Relaxed surfaces of BaK4SC2N4 (I4/mmm)

Miller indices refer to the conventional cell with roughly a = 8.1 Å, c = 6.7 Å. A slab's termination, or an adsorbate's site, needn't be the most stable one. Unless it was free, the lattice is the bulk crystal's, which may come from another functional.

A (001) slab (3 Ba, 6 C, 12 K, 12 N and 3 S atoms), relaxed in r2SCAN with the first 16 atoms held:
36
Lattice="8.0621 0 0 0 8.0621 0 0 0 26.6179" pbc="T T F"
K 2.016 2.016 11.506
K 6.047 2.016 11.506
K 2.016 6.047 11.506
K 6.047 6.047 11.506
Ba 0 0 13.309
N 2.794 0 13.309
C 4.031 0 13.309
N 5.268 0 13.309
N 0 2.794 13.309
C 0 4.031 13.309
S 4.031 4.031 13.309
N 0 5.268 13.309
K 2.016 2.016 15.112
K 6.047 2.016 15.112
K 2.016 6.047 15.112
K 6.047 6.047 15.112
K 6.639 1.423 8.2
K 1.423 6.639 8.2
C 4.031 0 9.342
N 4.141 1.235 9.336
N 6.827 3.921 9.336
C 0 4.031 9.342
N 1.235 4.141 9.336
N 3.921 6.827 9.336
Ba 4.031 4.031 9.423
S 0 0 10.277
S 0 0 16.341
Ba 4.031 4.031 17.195
C 4.031 0 17.276
N 3.921 1.235 17.281
N 1.235 3.921 17.281
C 0 4.031 17.276
N 6.827 4.141 17.281
N 4.141 6.827 17.281
K 1.423 1.423 18.418
K 6.639 6.639 18.418

A (001) slab (3 Ba, 6 C, 12 K, 12 N and 3 S atoms), relaxed in r2SCAN with the first 12 atoms held:
36
Lattice="8.0621 0 0 0 8.0621 0 0 0 24.8149" pbc="T T F"
K 2.016 2.016 11.506
K 6.047 2.016 11.506
K 2.016 6.047 11.506
K 6.047 6.047 11.506
Ba 0 0 13.309
N 2.794 0 13.309
C 4.031 0 13.309
N 5.268 0 13.309
N 0 2.794 13.309
C 0 4.031 13.309
S 4.031 4.031 13.309
N 0 5.268 13.309
K 1.817 1.817 7.9
K 6.245 1.817 7.9
K 1.817 6.245 7.9
K 6.245 6.245 7.9
C 4.031 0 9.491
N 4.031 1.239 9.475
C 0 4.031 9.491
N 1.239 4.031 9.475
N 6.823 4.031 9.475
N 4.031 6.823 9.475
S 0 0 9.56
Ba 4.031 4.031 10.086
K 2.08 2.08 15.426
K 5.982 2.08 15.426
K 2.08 5.982 15.426
K 5.982 5.982 15.426
S 0 0 16.125
C 4.031 0 17.34
N 4.031 1.237 17.333
C 0 4.031 17.34
N 1.237 4.031 17.333
N 6.825 4.031 17.333
N 4.031 6.825 17.333
Ba 4.031 4.031 18.023

A (112) slab (4 Ba, 8 C, 16 K, 16 N and 4 S atoms), relaxed in r2SCAN with the first 16 atoms held:
48
Lattice="6.7455 0 0 0 11.4016 0 0 0 28.9249" pbc="T T F"
K 0.483 0 12.939
Ba 3.855 0 12.939
K 0.483 5.701 12.939
S 3.855 5.701 12.939
N 2.185 1.976 13.995
N 2.185 9.426 13.995
C 1.446 2.85 14.462
K 4.819 2.85 14.462
C 1.446 8.551 14.462
K 4.819 8.551 14.462
N 0.707 3.725 14.93
N 0.707 7.677 14.93
K 2.41 0 15.986
S 5.783 0 15.986
K 2.41 5.701 15.986
Ba 5.783 5.701 15.986
N 5.332 6.671 7.576
C 4.159 6.85 7.869
N 2.989 6.976 8.272
K 1.564 9.278 8.328
Ba 0.715 5.786 8.764
K 5.617 0.183 9.754
S 2.355 0.007 10.3
K 4.689 5.745 10.26
N 6.686 3.821 10.561
N 0.098 7.725 10.562
C 6.174 8.591 11.148
C 6.076 2.933 11.176
K 2.544 2.991 11.417
K 2.75 8.322 11.438
N 5.506 9.455 11.723
N 5.467 2.04 11.775
N 4.132 3.755 17.202
N 4.172 7.741 17.15
K 0.143 2.621 17.487
K 0.348 8.692 17.508
C 3.562 8.634 17.749
C 3.464 2.89 17.777
N 2.795 2.024 18.363
N 2.952 9.522 18.364
S 0.538 5.707 18.625
K 4.95 0.044 18.665
K 4.021 5.884 19.171
Ba 2.178 0.085 20.161
K 1.328 3.577 20.596
N 6.65 1.275 20.652
C 5.479 1.149 21.056
N 4.307 0.97 21.349

A (103) slab (5 Ba, 10 C, 20 K, 20 N and 5 S atoms), relaxed in r2SCAN with the first 24 atoms held:
60
Lattice="8.0621 0 0 -4.0311 12.6194 0 0 0 28.4705" pbc="T T F"
C 0 2.833 12.507
N 1.237 2.833 12.507
Ba 4.031 2.833 12.507
N 6.825 2.833 12.507
K -2.016 9.142 12.507
K 2.016 9.142 12.507
N 4.031 5.51 13.306
K 2.016 0.386 13.659
K 6.047 0.386 13.659
S 0 6.696 13.659
C 4.031 6.696 13.659
N 4.031 7.881 14.013
K 2.016 4.249 14.811
K 6.047 4.249 14.811
N -1.237 10.559 14.811
C 0 10.559 14.811
N 1.237 10.559 14.811
Ba 4.031 10.559 14.811
N 0 0.617 15.61
C 0 1.802 15.963
S 4.031 1.802 15.963
K -2.016 8.112 15.963
K 2.016 8.112 15.963
N 0 2.987 16.316
Ba 0 0.862 7.183
N 2.787 0.21 7.598
C 4.031 0.209 7.592
N 5.275 0.21 7.598
N 0 2.858 8.576
C 0 4.01 9.033
K -2.116 10.551 9.129
K 2.116 10.551 9.129
N 0 5.141 9.491
Ba 0 7.707 9.945
N 2.791 7.888 9.967
C 4.031 7.883 9.965
N 5.272 7.888 9.967
K 1.852 1.349 10.153
K 6.21 1.349 10.153
N 0 10.49 10.811
S 4.031 11.721 11.115
C 0 11.676 11.166
N 4.031 0.248 11.503
K 1.898 5.499 11.601
K 6.165 5.499 11.601
Ba 0 5.676 17.229
N 2.795 5.651 17.184
C 4.031 5.654 17.178
N 5.267 5.651 17.184
K -1.815 11.927 17.38
K 1.815 11.927 17.38
S 4.031 9.717 17.62
N 0 8.201 17.835
C 0 9.378 18.268
K 2.099 3.168 18.358
K 5.963 3.168 18.358
N 0 10.502 18.727
K -2.071 7.591 19.496
K 2.071 7.591 19.496
S 0 4.926 19.961
